Relaxed surfaces of LaGa2 (P6/mmm)

Miller indices refer to the conventional cell with roughly a = 4.3 Å, c = 4.5 Å. A slab's termination, or an adsorbate's site, needn't be the most stable one. Unless it was free, the lattice is the bulk crystal's, which may come from another functional.

A (10-11) slab (10 Ga and 5 La atoms), relaxed in r2SCAN:
15
Lattice="4.296 0 0 2.148 5.8308 0 0 0 28.0535" pbc="T T F"
Ga 2.148 1.271 8.02
La 4.296 3.522 8.289
Ga 4.296 0.246 8.795
Ga 2.148 4.326 10.617
La 2.148 1.049 11.208
Ga 4.296 3.634 11.662
Ga 4.296 2.003 13.533
La 2.148 4.54 14.027
Ga 2.148 1.246 14.521
Ga 4.296 5.446 16.392
La 4.296 2.2 16.846
Ga 2.148 4.754 17.436
Ga 2.148 3.003 19.258
La 4.296 5.558 19.765
Ga 4.296 1.978 20.033

A (11-22) slab (40 Ga and 20 La atoms), relaxed in r2SCAN:
60
Lattice="6.2138 0 0 0 14.8817 0 0 0 31.1595" pbc="T T F"
La 4.859 11.161 7.931
Ga 1.986 9.922 8.06
Ga 1.986 12.401 8.06
La 3.277 0.008 9.352
La 3.277 7.433 9.352
Ga 0.228 8.685 9.392
Ga 0.228 13.637 9.392
Ga 0.397 1.217 9.559
Ga 0.397 6.224 9.559
Ga 4.939 2.466 10.948
La 1.738 3.72 10.861
Ga 4.939 4.975 10.948
Ga 4.835 9.903 10.898
Ga 4.835 12.42 10.898
La 1.717 11.161 11.033
Ga 3.368 1.253 12.459
Ga 3.368 6.188 12.459
La 0.25 7.468 12.526
Ga 3.379 8.668 12.475
Ga 3.379 13.654 12.475
La 0.25 14.855 12.526
Ga 1.875 2.489 14.009
La 4.987 3.72 13.99
Ga 1.875 4.951 14.009
Ga 1.899 9.917 14.037
La 5.013 11.161 13.998
Ga 1.899 12.405 14.037
La 3.518 0.024 15.58
Ga 0.411 1.257 15.58
Ga 0.411 6.184 15.58
La 3.518 7.417 15.58
Ga 0.411 8.673 15.58
Ga 0.411 13.65 15.58
Ga 5.136 9.917 17.123
Ga 5.136 12.405 17.123
Ga 5.16 2.489 17.151
La 2.048 3.72 17.17
Ga 5.16 4.951 17.151
La 2.022 11.161 17.161
La 0.572 7.468 18.634
La 0.572 14.855 18.634
Ga 3.667 1.253 18.7
Ga 3.667 6.188 18.7
Ga 3.656 8.668 18.685
Ga 3.656 13.654 18.685
La 5.318 11.161 20.126
Ga 2.096 2.466 20.211
Ga 2.096 4.975 20.211
La 5.298 3.72 20.299
Ga 2.2 9.903 20.262
Ga 2.2 12.42 20.262
Ga 0.425 1.217 21.6
Ga 0.425 6.224 21.6
La 3.758 0.008 21.807
La 3.758 7.433 21.807
Ga 0.593 8.685 21.768
Ga 0.593 13.637 21.768
Ga 5.049 9.922 23.1
Ga 5.049 12.401 23.1
La 2.176 11.161 23.228

A (0001) slab (8 Ga and 4 La atoms), relaxed in r2SCAN with the first 6 atoms held:
12
Lattice="4.296 0 0 -2.148 3.7204 0 0 0 31.3536" pbc="T T F"
La 0 0 12.31
Ga 2.148 1.24 14.554
Ga 0 2.48 14.554
La 0 0 16.799
Ga 2.148 1.24 19.044
Ga 0 2.48 19.044
La 0 0 7.959
Ga 2.148 1.24 10.018
Ga 0 2.48 10.018
La 0 0 21.361
Ga 2.148 1.24 23.3
Ga 0 2.48 23.3

A (10-12) slab (32 Ga and 16 La atoms), relaxed in r2SCAN:
48
Lattice="4.296 0 0 0 17.3807 0 0 0 31.0163" pbc="T T F"
La 0 0.191 8.12
Ga 0 12.369 8.74
Ga 0 3.506 8.753
Ga 2.148 2.262 9.038
Ga 2.148 11.176 9.344
La 2.148 5.517 9.709
La 2.148 14.241 9.757
Ga 2.148 0.06 10.336
Ga 2.148 8.872 10.504
Ga 0 7.711 10.947
Ga 0 16.438 11.108
La 0 2.292 11.731
La 0 10.936 11.671
Ga 0 5.577 12.234
Ga 0 14.233 12.249
Ga 2.148 4.536 12.931
Ga 2.148 13.278 13.036
La 2.148 7.799 13.567
La 2.148 16.506 13.6
Ga 2.148 2.392 14.187
Ga 2.148 11.073 14.195
Ga 0 1.37 14.889
Ga 0 10.074 14.939
La 0 4.658 15.497
La 0 13.31 15.519
Ga 0 7.894 16.078
Ga 0 16.598 16.127
Ga 2.148 6.895 16.821
Ga 2.148 15.576 16.829
La 2.148 1.462 17.416
La 2.148 10.169 17.45
Ga 2.148 4.69 17.98
Ga 2.148 13.432 18.086
Ga 0 3.735 18.767
Ga 0 12.391 18.782
La 0 7.032 19.345
La 0 15.676 19.285
Ga 0 1.53 19.908
Ga 0 10.257 20.069
Ga 2.148 9.096 20.512
Ga 2.148 0.527 20.68
La 2.148 3.727 21.26
La 2.148 12.451 21.307
Ga 2.148 6.792 21.672
Ga 2.148 15.706 21.978
Ga 0 5.599 22.276
Ga 0 14.462 22.264
La 0 0.397 22.896
